Relaxed crystal structures

InGa2N3 (Cmc21), relaxed in HSE06:
{"group": "Cmc2_1", "cell": {"a": 9.911, "b": 5.716, "c": 5.327}, "sites": [["In", "4a", 0, 0.1749, 0], ["Ga", "8b", 0.1704, 0.3364, 0.4971], ["N", "4a", 0, 0.1914, 0.5945], ["N", "8b", 0.1797, 0.3462, 0.1299]]}

NaGaTe2 (I4/mcm), relaxed in HSEsol:
{"group": "I4/mcm", "cell": {"a": 8.11, "c": 6.767}, "sites": [["Na", "4a", 0, 0, 0.25], ["Ga", "4b", 0, 0.5, 0.25], ["Te", "8h", 0.1753, 0.6753, 0]]}

GaAs (P63mc), relaxed in HSE06:
{"group": "P6_3mc", "cell": {"a": 4.008, "c": 6.596}, "sites": [["Ga", "2b", "1/3", "2/3", 0], ["As", "2b", "1/3", "2/3", 0.3742]]}

KGaTe2 (Fdd2), relaxed in HSE06:
{"group": "Fdd2", "cell": {"a": 11.43, "b": 10.464, "c": 9.92}, "sites": [["K", "8a", 0, 0, 0], ["Ga", "8a", 0, 0, 0.4448], ["Te", "16b", 0.296, 0.962, 0.0624]]}
